Relaxed crystal structures

NiPt (P4/mmm), relaxed in PBE:
{"group": "P4/mmm", "cell": {"a": 2.72, "c": 3.628}, "sites": [["Ni", "1a", 0, 0, 0], ["Pt", "1d", 0.5, 0.5, 0.5]]}

Ni3Pt (P63/mmc), relaxed in PBE:
{"group": "P6_3/mmc", "cell": {"a": 5.178, "c": 4.208}, "sites": [["Pt", "2c", "1/3", "2/3", 0.25], ["Ni", "6h", 0.8373, 0.6746, 0.25]]}

Y2Fe2Ni15 (R-3m), relaxed in PBE:
{"group": "R-3m", "cell": {"a": 8.301, "c": 12.165}, "sites": [["Y", "6c", 0, 0, 0.3427], ["Fe", "6c", 0, 0, 0.0942], ["Ni", "9d", 0.5, 0, 0.5], ["Ni", "18f", 0.2963, 0, 0], ["Ni", "18h", 0.5012, 0.4988, 0.1555]]}

Ni7Cu (P-6m2), relaxed in PBE:
{"group": "P-6m2", "cell": {"a": 4.987, "c": 4.096}, "sites": [["Cu", "1a", 0, 0, 0], ["Ni", "3j", 0.5004, 0.4996, 0], ["Ni", "1f", "2/3", "1/3", 0.5], ["Ni", "3k", 0.1685, 0.8315, 0.5]]}

Ni6PdPt (P4/mmm), relaxed in PBE:
{"group": "P4/mmm", "cell": {"a": 3.651, "c": 7.301}, "sites": [["Pt", "1a", 0, 0, 0], ["Pd", "1b", 0, 0, 0.5], ["Ni", "1c", 0.5, 0.5, 0], ["Ni", "1d", 0.5, 0.5, 0.5], ["Ni", "4i", 0, 0.5, 0.2495]]}

Ni6PdPt (P-6m2), relaxed in PBE:
{"group": "P-6m2", "cell": {"a": 5.167, "c": 4.208}, "sites": [["Pt", "1a", 0, 0, 0], ["Ni", "3j", 0.4948, 0.5052, 0], ["Pd", "1f", "2/3", "1/3", 0.5], ["Ni", "3k", 0.1706, 0.8294, 0.5]]}
